Relaxed surfaces of Hf3ZrN4 (R-3m)

Miller indices refer to the conventional cell with roughly a = 3.2 Å, c = 31.4 Å. A slab's termination, or an adsorbate's site, needn't be the most stable one. Unless it was free, the lattice is the bulk crystal's, which may come from another functional.

A (01-18) slab (15 Hf, 20 N and 5 Zr atoms), relaxed in r2SCAN:
40
Lattice="3.209 0 0 0 12.8521 0 0 0 24.1552" pbc="T T F"
N 0 3.145 7.404
N 0 6.496 7.481
N 0 9.648 7.453
N 0 12.846 7.477
Hf 1.604 1.614 7.635
Zr 1.604 4.812 7.646
Hf 1.604 8.052 7.667
Hf 1.604 11.237 7.668
N 1.604 1.568 9.768
Zr 0 3.243 9.784
Hf 0 6.42 9.79
N 1.604 8.038 9.825
Hf 0 9.66 9.793
N 1.604 11.252 9.828
Hf 0 12.841 9.804
N 1.604 4.883 9.87
Zr 1.604 1.619 12.078
N 0 3.277 12.104
Hf 1.604 4.837 12.085
N 0 6.451 12.072
Hf 1.604 8.045 12.078
N 0 9.638 12.083
Hf 1.604 11.252 12.07
N 0 12.812 12.051
N 1.604 4.837 14.327
N 1.604 8.051 14.33
N 1.604 11.206 14.285
N 1.604 1.669 14.387
Hf 0 3.248 14.351
Hf 0 6.429 14.362
Hf 0 9.669 14.365
Zr 0 12.846 14.371
Hf 1.604 1.624 16.52
Hf 1.604 4.853 16.488
Hf 1.604 8.038 16.489
Zr 1.604 11.277 16.509
N 0 3.244 16.678
N 0 6.442 16.702
N 0 9.594 16.674
N 0 0.093 16.752

A (0 1 -1 11) slab (36 Hf, 48 N and 12 Zr atoms), relaxed in r2SCAN:
96
Lattice="3.209 0 0 0 29.2637 0 0 0 26.9661" pbc="T T F"
Zr 0 11.551 7.645
N 1.604 13.105 7.712
N 0 27.851 7.914
Hf 1.604 29.116 8.101
N 0 1.529 8.232
Hf 0 14.561 8.188
N 1.604 16.169 8.242
Hf 1.604 3.026 8.624
N 0 4.593 8.671
Hf 0 17.657 8.682
N 1.604 19.242 8.754
Hf 1.604 6.152 9.072
N 0 7.674 9.099
Hf 0 20.818 9.138
N 1.604 22.33 9.114
Zr 1.604 9.257 9.386
Zr 0 23.888 9.612
N 0 10.991 9.722
N 1.604 25.553 9.77
Hf 0 27.044 9.803
Hf 1.604 12.557 10.002
N 1.604 28.723 10.195
N 0 14.173 10.283
Hf 0 1.097 10.525
Hf 1.604 15.765 10.567
N 1.604 2.669 10.726
N 0 17.325 10.792
Hf 0 4.239 10.984
Hf 1.604 18.882 11.064
N 1.604 5.81 11.171
N 0 20.44 11.239
Zr 0 7.457 11.449
Zr 1.604 22.084 11.505
N 1.604 9.08 11.727
N 0 23.71 11.819
Hf 0 10.614 11.874
Hf 1.604 25.25 12.024
N 0 26.823 12.199
N 1.604 12.196 12.276
Hf 1.604 28.385 12.449
Hf 0 13.795 12.454
N 0 0.688 12.729
N 1.604 15.347 12.822
Hf 1.604 2.306 12.948
Hf 0 16.946 13.006
N 0 3.851 13.183
N 1.604 18.49 13.257
Zr 1.604 5.491 13.435
Zr 0 20.135 13.531
N 0 7.136 13.709
N 1.604 21.774 13.784
Hf 1.604 8.68 13.961
Hf 0 23.32 14.018
N 0 10.279 14.145
N 1.604 24.938 14.237
Hf 1.604 11.83 14.512
Hf 0 26.505 14.517
N 0 13.43 14.69
N 1.604 28.066 14.767
Hf 0 0.376 14.942
N 1.604 1.915 15.147
Hf 1.604 15.012 15.092
N 0 16.545 15.239
Zr 0 3.542 15.461
Zr 1.604 18.169 15.517
N 1.604 5.186 15.727
N 0 19.816 15.795
Hf 0 6.743 15.902
Hf 1.604 21.386 15.982
N 1.604 8.3 16.174
N 0 22.956 16.24
Hf 0 9.861 16.399
Hf 1.604 24.529 16.441
N 1.604 11.452 16.683
N 0 26.166 16.771
Hf 0 13.069 16.964
N 0 0.072 17.196
N 1.604 14.635 17.244
Hf 1.604 27.845 17.163
Zr 1.604 1.738 17.354
Zr 0 16.369 17.581
Hf 1.604 4.807 17.828
N 0 3.296 17.853
N 1.604 17.952 17.867
Hf 0 19.473 17.895
N 0 6.384 18.212
Hf 1.604 7.968 18.284
N 1.604 21.032 18.295
Hf 0 22.6 18.342
N 0 9.457 18.724
N 1.604 24.096 18.734
Hf 1.604 11.064 18.778
Hf 0 25.773 18.865
N 1.604 27.038 19.052
N 0 12.52 19.254
Zr 1.604 14.075 19.321

A (01-15) slab (30 Hf, 40 N and 10 Zr atoms), relaxed in r2SCAN with the first 30 atoms held:
80
Lattice="6.418 0 0 1.6045 11.4765 0 0 0 27.7134" pbc="T T F"
Zr 3.209 1.813 11.635
Zr 6.418 1.813 11.635
N 1.604 0.18 11.928
N 4.813 0.18 11.928
Hf 1.604 10.136 12.27
Hf 4.813 10.136 12.27
N 3.209 8.557 12.585
N 6.418 8.557 12.585
Hf 1.604 6.99 12.907
Hf 4.813 6.99 12.907
N 3.209 5.423 13.228
N 6.418 5.423 13.228
Hf 1.604 3.844 13.544
Hf 4.813 3.844 13.544
N 3.209 2.324 13.886
N 6.418 2.324 13.886
Zr 1.604 0.691 14.178
Zr 4.813 0.691 14.178
N 1.604 10.535 14.47
N 4.813 10.535 14.47
Hf 3.209 9.015 14.812
Hf 6.418 9.015 14.812
N 1.604 7.435 15.128
N 4.813 7.435 15.128
Hf 3.209 5.868 15.449
Hf 6.418 5.868 15.449
N 1.604 4.302 15.771
N 4.813 4.302 15.771
Hf 3.209 2.722 16.087
Hf 6.418 2.722 16.087
N 6.419 10.452 7.654
Hf 1.567 9.174 7.965
Hf 4.853 9.175 7.963
N 3.209 7.57 8.158
N 6.416 7.59 8.154
Hf 1.616 6.073 8.62
Hf 4.801 6.07 8.618
N 3.209 4.545 8.727
N 6.417 4.551 8.746
Zr 1.606 2.964 9.21
Zr 4.811 2.967 9.215
N 3.199 1.34 9.343
N 6.427 1.347 9.345
Hf 6.418 11.367 9.548
Hf 3.209 11.361 9.715
N 1.595 9.689 10.022
N 4.823 9.687 10.021
Hf 3.207 8.108 10.413
Hf 6.419 8.102 10.419
N 1.6 6.525 10.696
N 4.817 6.523 10.69
Hf 6.419 4.948 11.029
Hf 3.207 4.957 11.036
N 1.604 3.431 11.349
N 4.814 3.442 11.364
N 1.607 1.202 16.433
N 4.811 1.216 16.451
Zr 4.819 11.042 16.695
Zr 1.6 11.054 16.697
N 3.206 9.423 16.995
N 6.422 9.415 16.99
Hf 1.604 7.893 17.311
Hf 4.815 7.89 17.32
N 3.194 6.305 17.695
N 6.433 6.305 17.694
Hf 4.814 4.671 17.993
Hf 1.604 4.653 18.186
N 3.213 3.14 18.328
N 6.416 3.136 18.33
Hf 1.605 1.552 18.526
Hf 4.814 1.562 18.538
N 3.21 0.106 19.047
N 6.419 0.098 19.03
Zr 3.222 9.954 19.11
Zr 6.407 9.955 19.107
N 1.608 8.373 19.563
N 4.813 8.397 19.567
Hf 3.172 6.823 19.763
Hf 6.454 6.826 19.76
N 1.604 5.522 20.067
